Relaxed structures from a DFT study of a single Cu adatom on one layer of pseudomorphic Nb on W(110)

They can include metastable forms and reference structures, such as a clean host or a free molecule. Learned potentials proposed many of the starting structures, and made any amorphous part.

A clean slab (Nb16W48), relaxed in r2SCAN+rVV10 with the first 32 atoms held:
64
Lattice="10.9521 0 0 -3.6507 10.3257 0 0 0 22.2" pbc="T T F"
W 0 0 2
W 2.738 0 2
W 5.476 0 2
W 8.214 0 2
W -0.913 2.581 2
W 1.825 2.581 2
W 4.563 2.581 2
W 7.301 2.581 2
W -1.825 5.163 2
W 0.913 5.163 2
W 3.651 5.163 2
W 6.389 5.163 2
W -2.738 7.744 2
W 0 7.744 2
W 2.738 7.744 2
W 5.476 7.744 2
W 0.913 1.291 4.236
W 3.651 1.291 4.236
W 6.389 1.291 4.236
W 9.127 1.291 4.236
W 0 3.872 4.236
W 2.738 3.872 4.236
W 5.476 3.872 4.236
W 8.214 3.872 4.236
W -0.913 6.454 4.236
W 1.825 6.454 4.236
W 4.563 6.454 4.236
W 7.301 6.454 4.236
W -1.825 9.035 4.236
W 0.913 9.035 4.236
W 3.651 9.035 4.236
W 6.389 9.035 4.236
W 0 0 6.461
W 2.738 0 6.461
W 5.476 0 6.461
W 8.214 0 6.461
W -0.913 2.581 6.461
W 1.825 2.581 6.461
W 4.563 2.581 6.461
W 7.301 2.581 6.461
W -1.825 5.163 6.461
W 0.913 5.163 6.461
W 3.651 5.163 6.461
W 6.389 5.163 6.461
W -2.738 7.744 6.461
W 0 7.744 6.461
W 2.738 7.744 6.461
W 5.476 7.744 6.461
Nb 0.913 1.291 8.73
Nb 3.651 1.291 8.73
Nb 6.389 1.291 8.73
Nb 9.127 1.291 8.73
Nb 0 3.872 8.73
Nb 2.738 3.872 8.73
Nb 5.476 3.872 8.73
Nb 8.214 3.872 8.73
Nb -0.913 6.454 8.73
Nb 1.825 6.454 8.73
Nb 4.563 6.454 8.73
Nb 7.301 6.454 8.73
Nb -1.825 9.035 8.73
Nb 0.913 9.035 8.73
Nb 3.651 9.035 8.73
Nb 6.389 9.035 8.73

A clean slab (Nb16W48), relaxed in PBEsol with the first 32 atoms held:
64
Lattice="10.9275 0 0 -3.6425 10.3025 0 0 0 22.1501" pbc="T T F"
W 0 0 1.995
W 2.732 0 1.995
W 5.464 0 1.995
W 8.196 0 1.995
W -0.911 2.576 1.995
W 1.821 2.576 1.995
W 4.553 2.576 1.995
W 7.285 2.576 1.995
W -1.821 5.151 1.995
W 0.911 5.151 1.995
W 3.642 5.151 1.995
W 6.374 5.151 1.995
W -2.732 7.727 1.995
W 0 7.727 1.995
W 2.732 7.727 1.995
W 5.464 7.727 1.995
W 0.911 1.288 4.226
W 3.643 1.288 4.226
W 6.374 1.288 4.226
W 9.106 1.288 4.226
W 0 3.863 4.226
W 2.732 3.863 4.226
W 5.464 3.863 4.226
W 8.196 3.863 4.226
W -0.911 6.439 4.226
W 1.821 6.439 4.226
W 4.553 6.439 4.226
W 7.285 6.439 4.226
W -1.821 9.015 4.226
W 0.911 9.015 4.226
W 3.643 9.015 4.226
W 6.374 9.015 4.226
W 0 0 6.443
W 2.732 0 6.443
W 5.464 0 6.443
W 8.196 0 6.443
W -0.911 2.576 6.443
W 1.821 2.576 6.443
W 4.553 2.576 6.443
W 7.285 2.576 6.443
W -1.821 5.151 6.443
W 0.911 5.151 6.443
W 3.642 5.151 6.443
W 6.374 5.151 6.443
W -2.732 7.727 6.443
W 0 7.727 6.443
W 2.732 7.727 6.443
W 5.464 7.727 6.443
Nb 0.911 1.288 8.694
Nb 3.643 1.288 8.694
Nb 6.374 1.288 8.694
Nb 9.106 1.288 8.694
Nb 0 3.863 8.694
Nb 2.732 3.863 8.694
Nb 5.464 3.863 8.694
Nb 8.196 3.863 8.694
Nb -0.911 6.439 8.694
Nb 1.821 6.439 8.694
Nb 4.553 6.439 8.694
Nb 7.285 6.439 8.694
Nb -1.821 9.015 8.694
Nb 0.911 9.015 8.694
Nb 3.643 9.015 8.694
Nb 6.374 9.015 8.694

A clean slab (Nb16W48), relaxed in RPBE with the first 32 atoms held:
64
Lattice="11.0765 0 0 -3.6922 10.443 0 0 0 22.4522" pbc="T T F"
W 0 0 2.023
W 2.769 0 2.023
W 5.538 0 2.023
W 8.307 0 2.023
W -0.923 2.611 2.023
W 1.846 2.611 2.023
W 4.615 2.611 2.023
W 7.384 2.611 2.023
W -1.846 5.222 2.023
W 0.923 5.222 2.023
W 3.692 5.222 2.023
W 6.461 5.222 2.023
W -2.769 7.832 2.023
W 0 7.832 2.023
W 2.769 7.832 2.023
W 5.538 7.832 2.023
W 0.923 1.305 4.284
W 3.692 1.305 4.284
W 6.461 1.305 4.284
W 9.23 1.305 4.284
W 0 3.916 4.284
W 2.769 3.916 4.284
W 5.538 3.916 4.284
W 8.307 3.916 4.284
W -0.923 6.527 4.284
W 1.846 6.527 4.284
W 4.615 6.527 4.284
W 7.384 6.527 4.284
W -1.846 9.138 4.284
W 0.923 9.138 4.284
W 3.692 9.138 4.284
W 6.461 9.138 4.284
W 0 0 6.533
W 2.769 0 6.533
W 5.538 0 6.533
W 8.307 0 6.533
W -0.923 2.611 6.533
W 1.846 2.611 6.533
W 4.615 2.611 6.533
W 7.384 2.611 6.533
W -1.846 5.222 6.533
W 0.923 5.222 6.533
W 3.692 5.222 6.533
W 6.461 5.222 6.533
W -2.769 7.832 6.533
W 0 7.832 6.533
W 2.769 7.832 6.533
W 5.538 7.832 6.533
Nb 0.923 1.305 8.815
Nb 3.692 1.305 8.815
Nb 6.461 1.305 8.815
Nb 9.23 1.305 8.815
Nb 0 3.916 8.815
Nb 2.769 3.916 8.815
Nb 5.538 3.916 8.815
Nb 8.307 3.916 8.815
Nb -0.923 6.527 8.815
Nb 1.846 6.527 8.815
Nb 4.615 6.527 8.815
Nb 7.384 6.527 8.815
Nb -1.846 9.138 8.815
Nb 0.923 9.138 8.815
Nb 3.692 9.138 8.815
Nb 6.461 9.138 8.815
